Relaxed structures: Lu2ZnO4

In Lu2ZnO4, one Zn atom in 4 was replaced by Al, Ag or Cd. All runs used one cell of 28 atoms, in which the atoms and the lattice relaxed.

Al substituting for Zn in Lu2ZnO4 (C2/m), 1 in 4, spin-polarized, relaxed in HSE06:
28
Lattice="-6.5515 -1.7871 -0.2309 -0.0225 -7.0585 -0.0636 1.4682 1.8439 8.2173" pbc="T T T"
O -4.194 -7.055 0.313
O -4.204 -3.504 0.332
Zn -5.847 -7.532 1.08
Lu -3.1 -5.279 1.386
Lu -2.984 -1.752 1.375
Zn -5.633 -3.484 1.509
O -0.896 -5.254 2.245
O -0.88 -1.76 2.258
O -2.912 -7.064 2.644
O -2.851 -3.505 2.668
O -5.147 -1.786 2.692
O -5.117 -5.142 2.937
Lu -0.826 -3.531 3.543
Lu -0.904 0.018 3.593
Lu -4.323 -6.932 4.271
Lu -4.291 -3.48 4.311
O 0 -5.494 5.147
O -2.225 -3.43 5.204
O 0.013 -1.351 5.206
O -2.325 0.08 5.281
O -4.268 -5.198 5.696
O -4.352 -1.697 5.76
Al 0.457 0.088 6.196
Lu -2.062 -5.194 6.478
Lu -2.035 -1.708 6.512
Zn 0.948 -3.727 7.214
O -0.86 -3.438 7.542
O -0.665 0.089 7.526

Al substituting for Zn in Lu2ZnO4 (C2/m), 1 in 4, spin-polarized, relaxed in PBEsol:
28
Lattice="-6.5016 -1.7633 -0.192 -0.0167 -6.9867 -0.0444 1.4155 1.8024 8.1445" pbc="T T T"
O -4.185 -6.982 0.344
O -4.184 -3.46 0.355
Zn -5.839 -7.453 1.085
Lu -3.096 -5.22 1.42
Lu -2.977 -1.733 1.386
Zn -5.634 -3.391 1.471
O -0.902 -5.193 2.243
O -0.883 -1.742 2.244
O -2.887 -6.991 2.649
O -2.83 -3.46 2.678
O -5.101 -1.747 2.754
O -5.071 -5.117 2.956
Lu -0.809 -3.487 3.554
Lu -0.905 0.021 3.576
Lu -4.309 -6.891 4.253
Lu -4.273 -3.46 4.296
O -0.019 -5.438 5.136
O -2.227 -3.421 5.186
O -0.011 -1.384 5.165
O -2.326 0.059 5.24
O -4.253 -5.168 5.699
O -4.315 -1.701 5.765
Al 0.44 0.063 6.174
Lu -2.08 -5.163 6.455
Lu -2.059 -1.707 6.475
Zn 0.898 -3.733 7.143
O -0.891 -3.425 7.521
O -0.709 0.058 7.491

Al substituting for Zn in Lu2ZnO4 (C2/m), 1 in 4, spin-polarized, relaxed in r2SCAN:
28
Lattice="-6.5327 -1.771 -0.2061 -0.0176 -7.0136 -0.0486 1.4379 1.8142 8.1752" pbc="T T T"
O -4.195 -7.009 0.336
O -4.203 -3.475 0.348
Zn -5.856 -7.48 1.078
Lu -3.1 -5.241 1.408
Lu -2.984 -1.739 1.383
Zn -5.647 -3.431 1.482
O -0.895 -5.213 2.249
O -0.88 -1.746 2.249
O -2.899 -7.016 2.652
O -2.843 -3.475 2.678
O -5.131 -1.758 2.724
O -5.098 -5.127 2.949
Lu -0.815 -3.5 3.555
Lu -0.906 0.022 3.584
Lu -4.325 -6.909 4.263
Lu -4.288 -3.471 4.306
O -0.009 -5.469 5.152
O -2.231 -3.428 5.197
O -0.002 -1.373 5.182
O -2.334 0.063 5.259
O -4.272 -5.181 5.703
O -4.343 -1.705 5.772
Al 0.449 0.064 6.187
Lu -2.076 -5.177 6.47
Lu -2.055 -1.711 6.494
Zn 0.926 -3.734 7.187
O -0.875 -3.431 7.533
O -0.686 0.064 7.508

Ag substituting for Zn in Lu2ZnO4 (C2/m), 1 in 4, spin-polarized, relaxed in HSE06:
28
Lattice="-6.6378 -1.7494 -0.0961 -0.0107 -6.9561 -0.0313 1.3249 1.7779 8.2389" pbc="T T T"
O -4.369 -3.509 0.424
O -4.372 -6.921 0.455
Lu -3.089 -5.222 1.449
Lu -3.16 -1.733 1.522
Zn -5.794 -6.934 1.634
Zn -5.778 -3.518 1.638
O -0.93 -5.22 2.289
O -0.938 -1.737 2.264
O -2.932 -6.954 2.768
O -2.965 -3.493 2.773
O -5.253 -5.225 2.914
O -5.235 -1.749 2.924
Lu -0.945 -3.464 3.663
Lu -0.889 -0.014 3.714
Lu -4.369 -6.913 4.395
Lu -4.41 -3.473 4.416
O -0.086 -1.821 5.104
O -0.023 -5.181 5.165
O -2.378 -3.475 5.313
O -2.339 0.056 5.333
O -4.286 -1.714 5.747
O -4.402 -5.204 5.829
Zn 0.419 -3.433 6.419
Lu -2.19 -1.711 6.629
Lu -2.287 -5.186 6.651
Ag 0.592 0.163 6.756
O -0.987 -3.452 7.648
O -1.136 0.048 7.723

Ag substituting for Zn in Lu2ZnO4 (C2/m), 1 in 4, spin-polarized, relaxed in PBEsol:
28
Lattice="-6.5735 -1.7311 -0.0677 -0.0034 -6.9116 -0.0084 1.2836 1.7385 8.1593" pbc="T T T"
O -4.336 -3.488 0.44
O -4.33 -6.88 0.471
Lu -3.077 -5.189 1.47
Lu -3.147 -1.72 1.541
Zn -5.757 -6.882 1.625
Zn -5.772 -3.493 1.592
O -0.938 -5.188 2.265
O -0.949 -1.72 2.265
O -2.91 -6.897 2.785
O -2.937 -3.471 2.773
O -5.206 -5.181 2.92
O -5.186 -1.727 2.933
Lu -0.927 -3.455 3.656
Lu -0.884 0.004 3.7
Lu -4.356 -6.892 4.392
Lu -4.38 -3.465 4.394
O -0.065 -5.125 5.081
O -0.099 -1.791 5.088
O -2.361 -3.469 5.285
O -2.334 0.029 5.3
O -4.242 -1.722 5.723
O -4.36 -5.182 5.814
Zn 0.425 -3.467 6.413
Lu -2.251 -5.176 6.612
Lu -2.176 -1.719 6.586
Ag 0.59 0.049 6.738
O -0.991 -3.456 7.611
O -1.149 0.016 7.69

Ag substituting for Zn in Lu2ZnO4 (C2/m), 1 in 4, spin-polarized, relaxed in r2SCAN:
28
Lattice="-6.6087 -1.7376 -0.0678 -0.0057 -6.9284 -0.0152 1.2885 1.7511 8.19" pbc="T T T"
O -4.368 -3.498 0.436
O -4.363 -6.893 0.47
Lu -3.091 -5.201 1.468
Lu -3.166 -1.725 1.544
Zn -5.796 -6.898 1.619
Zn -5.798 -3.506 1.605
O -0.939 -5.199 2.275
O -0.95 -1.727 2.267
O -2.928 -6.917 2.786
O -2.957 -3.48 2.779
O -5.241 -5.196 2.922
O -5.219 -1.735 2.937
Lu -0.938 -3.46 3.666
Lu -0.89 -0.001 3.71
Lu -4.378 -6.903 4.399
Lu -4.406 -3.47 4.409
O -0.055 -5.143 5.115
O -0.097 -1.8 5.106
O -2.377 -3.474 5.302
O -2.345 0.038 5.317
O -4.268 -1.721 5.739
O -4.393 -5.193 5.831
Zn 0.424 -3.46 6.432
Lu -2.276 -5.183 6.634
Lu -2.191 -1.717 6.607
Ag 0.597 0.087 6.774
O -0.995 -3.457 7.634
O -1.159 0.024 7.718

Cd substituting for Zn in Lu2ZnO4 (C2/m), 1 in 4, relaxed in HSE06:
28
Lattice="-6.6618 -1.7335 -0.0748 -0.0012 -6.9295 0.0017 1.3115 1.7306 8.252" pbc="T T T"
O -4.38 -6.894 0.504
O -4.398 -3.507 0.46
Lu -3.086 -5.201 1.472
Lu -3.174 -1.729 1.558
Zn -5.807 -6.889 1.679
Zn -5.79 -3.501 1.703
O -0.926 -5.203 2.286
O -0.937 -1.728 2.289
O -2.942 -6.911 2.822
O -2.965 -3.485 2.807
O -5.268 -5.191 2.965
O -5.243 -1.744 2.961
Lu -0.939 -3.47 3.701
Lu -0.905 0.005 3.72
Lu -4.391 -6.91 4.444
Lu -4.407 -3.487 4.448
O -0.029 -5.146 5.131
O -0.075 -1.788 5.165
O -2.387 -3.497 5.349
O -2.351 0.025 5.36
O -4.3 -1.729 5.798
O -4.431 -5.203 5.887
Zn 0.385 -3.487 6.406
Lu -2.323 -5.195 6.705
Lu -2.238 -1.742 6.67
Cd 0.555 0.03 6.76
O -1.003 -3.479 7.677
O -1.167 0.002 7.777

Cd substituting for Zn in Lu2ZnO4 (C2/m), 1 in 4, relaxed in PBEsol:
28
Lattice="-6.6034 -1.7223 -0.0589 -0.0012 -6.8846 0.001 1.2809 1.7202 8.1809" pbc="T T T"
O -4.349 -6.852 0.496
O -4.366 -3.481 0.452
Lu -3.074 -5.168 1.472
Zn -5.782 -6.844 1.641
Lu -3.161 -1.717 1.562
Zn -5.77 -3.48 1.659
O -0.934 -5.171 2.261
O -0.947 -1.715 2.263
O -2.92 -6.864 2.808
O -2.945 -3.464 2.791
O -5.223 -5.157 2.957
O -5.198 -1.731 2.96
Lu -0.932 -3.447 3.679
Lu -0.894 0.006 3.706
Lu -4.373 -6.866 4.408
Lu -4.39 -3.463 4.411
O -0.054 -5.117 5.085
O -0.097 -1.771 5.117
O -2.379 -3.472 5.306
O -2.345 0.024 5.32
O -4.265 -1.718 5.766
O -4.397 -5.169 5.852
Zn 0.386 -3.467 6.382
Lu -2.302 -5.161 6.646
Lu -2.214 -1.729 6.612
Cd 0.57 0.032 6.759
O -1.006 -3.457 7.628
O -1.168 0.005 7.728

Cd substituting for Zn in Lu2ZnO4 (C2/m), 1 in 4, relaxed in r2SCAN:
28
Lattice="-6.6355 -1.7269 -0.056 -0.0011 -6.9034 0.0014 1.2834 1.7244 8.2064" pbc="T T T"
O -4.377 -6.868 0.5
O -4.397 -3.493 0.454
Lu -3.089 -5.182 1.476
Zn -5.817 -6.86 1.641
Lu -3.179 -1.721 1.565
Zn -5.799 -3.49 1.671
O -0.935 -5.184 2.271
O -0.948 -1.72 2.273
O -2.937 -6.883 2.816
O -2.962 -3.473 2.8
O -5.256 -5.17 2.961
O -5.23 -1.738 2.963
Lu -0.939 -3.457 3.691
Lu -0.901 0.005 3.717
Lu -4.396 -6.885 4.423
Lu -4.411 -3.472 4.428
O -0.049 -5.13 5.112
O -0.093 -1.777 5.143
O -2.391 -3.483 5.325
O -2.357 0.025 5.337
O -4.29 -1.723 5.781
O -4.424 -5.184 5.872
Zn 0.388 -3.477 6.405
Lu -2.231 -1.734 6.634
Lu -2.317 -5.176 6.669
Cd 0.576 0.031 6.791
O -1.008 -3.466 7.652
O -1.177 0.003 7.754
